Relaxed structures from a DFT study of Cu on Pt's site at the coherent twin boundary on (111) in Pt (Fm-3m)

They can include metastable forms and reference structures, such as a clean host or a free molecule. Learned potentials proposed many of the starting structures, and made any amorphous part.

A guest at one site (CuPt191), relaxed in r2SCAN:
192
Lattice="8.3613 -4.8274 0 0 9.6548 0 0 0 36.4897" pbc="T T T"
Pt 5.562 -3.211 2.229
Pt 1.373 -0.793 2.198
Pt 4.165 -0.792 2.227
Pt 6.965 -0.824 2.227
Pt 0 1.586 2.198
Pt 2.8 1.616 2.229
Pt 5.593 1.617 2.227
Pt 1.396 4.003 2.227
Pt 4.196 4.035 2.227
Pt 6.988 4.035 2.198
Pt 0 6.422 2.229
Pt 2.769 6.444 2.227
Pt 6.969 -4.023 4.482
Pt 2.79 -1.611 4.508
Pt 5.573 -1.609 4.505
Pt 1.392 0.804 4.482
Pt 4.182 0.805 4.505
Pt 6.968 0.803 4.505
Pt 0 3.222 4.508
Pt 2.788 3.219 4.505
Pt 5.571 3.217 4.508
Pt 1.393 5.631 4.505
Pt 4.18 5.633 4.505
Pt 0 8.047 4.482
Pt 4.182 -2.415 6.78
Pt 6.969 -2.416 6.773
Pt 0 0 6.76
Pt 2.784 0 6.773
Pt 5.574 0 6.778
Pt 1.392 2.411 6.773
Pt 4.179 2.413 6.78
Pt 6.97 2.416 6.773
Pt 0 4.829 6.78
Pt 2.787 4.827 6.778
Pt 5.577 4.828 6.773
Pt 1.392 7.243 6.773
Pt 5.572 -3.217 9.077
Pt 1.393 -0.804 9.074
Pt 4.18 -0.804 9.08
Pt 6.967 -0.805 9.08
Pt 0 1.609 9.074
Pt 2.789 1.611 9.077
Pt 5.575 1.609 9.08
Pt 1.394 4.022 9.08
Pt 4.181 4.024 9.08
Pt 6.968 4.023 9.074
Pt 0 6.434 9.077
Pt 2.786 6.436 9.08
Pt 4.181 -2.414 11.383
Pt 6.968 -2.415 11.38
Pt 0 0 11.377
Pt 2.786 0 11.38
Pt 5.574 0 11.383
Pt 1.393 2.413 11.38
Pt 4.181 2.414 11.383
Pt 6.968 2.415 11.38
Pt 0 4.827 11.383
Pt 2.787 4.827 11.383
Pt 5.575 4.828 11.38
Pt 1.393 7.242 11.38
Pt 6.968 -4.023 13.652
Pt 2.787 -1.609 13.654
Pt 5.575 -1.609 13.654
Pt 1.393 0.804 13.652
Pt 4.18 0.804 13.654
Pt 6.968 0.805 13.654
Pt 0 3.218 13.654
Pt 2.786 3.218 13.654
Pt 5.574 3.218 13.654
Pt 1.394 5.633 13.654
Pt 4.181 5.632 13.654
Pt 0 8.046 13.652
Pt 5.574 -3.218 15.93
Pt 1.394 -0.805 15.929
Pt 4.181 -0.805 15.93
Pt 6.968 -0.805 15.93
Pt 0 1.609 15.929
Pt 2.787 1.609 15.93
Pt 5.574 1.609 15.93
Pt 1.393 4.023 15.93
Pt 4.181 4.023 15.93
Pt 6.968 4.023 15.929
Pt 0 6.437 15.93
Pt 2.787 6.437 15.93
Pt 4.181 -2.414 18.208
Pt 6.968 -2.414 18.208
Pt 0 0 18.208
Pt 2.787 0 18.208
Pt 5.574 0 18.208
Pt 1.393 2.413 18.208
Pt 4.181 2.414 18.208
Pt 6.968 2.414 18.208
Pt 0 4.827 18.208
Pt 2.787 4.827 18.208
Pt 5.575 4.827 18.208
Pt 1.393 7.241 18.208
Pt 6.968 -4.023 20.486
Pt 2.787 -1.609 20.486
Pt 5.574 -1.609 20.485
Pt 1.394 0.805 20.486
Pt 4.181 0.805 20.485
Pt 6.968 0.805 20.485
Pt 0 3.218 20.486
Pt 2.787 3.218 20.485
Pt 5.574 3.218 20.486
Pt 1.393 5.632 20.485
Pt 4.181 5.632 20.485
Pt 0 8.046 20.486
Pt 5.574 -3.218 22.762
Pt 1.393 -0.804 22.763
Pt 4.18 -0.804 22.761
Pt 6.968 -0.805 22.761
Pt 0 1.609 22.763
Pt 2.787 1.609 22.762
Pt 5.575 1.609 22.761
Pt 1.394 4.022 22.761
Pt 4.181 4.023 22.761
Pt 6.968 4.023 22.763
Pt 0 6.436 22.762
Pt 2.786 6.437 22.761
Pt 4.181 -2.414 25.033
Pt 6.968 -2.415 25.036
Pt 0 0 25.038
Pt 2.786 0 25.036
Pt 5.574 0 25.032
Pt 1.393 2.413 25.036
Pt 4.181 2.414 25.033
Pt 6.968 2.415 25.036
Pt 0 4.827 25.033
Pt 2.787 4.827 25.032
Pt 5.575 4.827 25.036
Pt 1.393 7.242 25.036
Pt 6.968 -4.023 27.342
Pt 2.789 -1.611 27.339
Pt 5.575 -1.609 27.335
Pt 1.393 0.804 27.342
Pt 4.18 0.804 27.335
Pt 6.967 0.805 27.335
Pt 0 3.221 27.339
Pt 2.786 3.218 27.335
Pt 5.572 3.217 27.339
Pt 1.394 5.633 27.335
Pt 4.181 5.631 27.335
Pt 0 8.046 27.342
Pt 4.179 -2.413 29.635
Pt 6.97 -2.416 29.643
Pt 2.784 0 29.643
Pt 5.574 0 29.638
Pt 1.392 2.411 29.643
Pt 4.182 2.415 29.635
Pt 6.969 2.416 29.643
Pt 0 4.826 29.635
Pt 2.787 4.827 29.638
Pt 5.577 4.827 29.643
Pt 1.392 7.244 29.643
Pt 0 0 29.655
Pt 5.571 -3.217 31.907
Pt 1.392 -0.804 31.933
Pt 4.182 -0.805 31.911
Pt 6.968 -0.803 31.911
Pt 0 1.608 31.933
Pt 2.79 1.611 31.907
Pt 5.573 1.609 31.911
Pt 1.393 4.024 31.911
Pt 4.18 4.022 31.911
Pt 6.969 4.023 31.933
Pt 0 6.433 31.907
Pt 2.788 6.436 31.911
Pt 6.988 -4.035 34.218
Pt 2.8 -1.616 34.187
Pt 5.593 -1.617 34.188
Pt 1.373 0.793 34.218
Pt 4.165 0.792 34.188
Pt 6.965 0.824 34.188
Pt 0 3.233 34.187
Pt 2.769 3.211 34.188
Pt 5.562 3.211 34.187
Pt 4.196 5.62 34.188
Pt 1.396 5.652 34.188
Pt 0 8.069 34.218
Pt 4.181 -2.414 36.453
Pt 6.986 -2.445 36.453
Cu 0 0 36.453
Pt 2.75 0 36.453
Pt 5.574 0 36.453
Pt 1.375 2.382 36.453
Pt 4.181 2.414 36.453
Pt 6.986 2.445 36.453
Pt 0 4.827 36.453
Pt 2.787 4.827 36.453
Pt 5.611 4.827 36.453
Pt 1.375 7.273 36.453
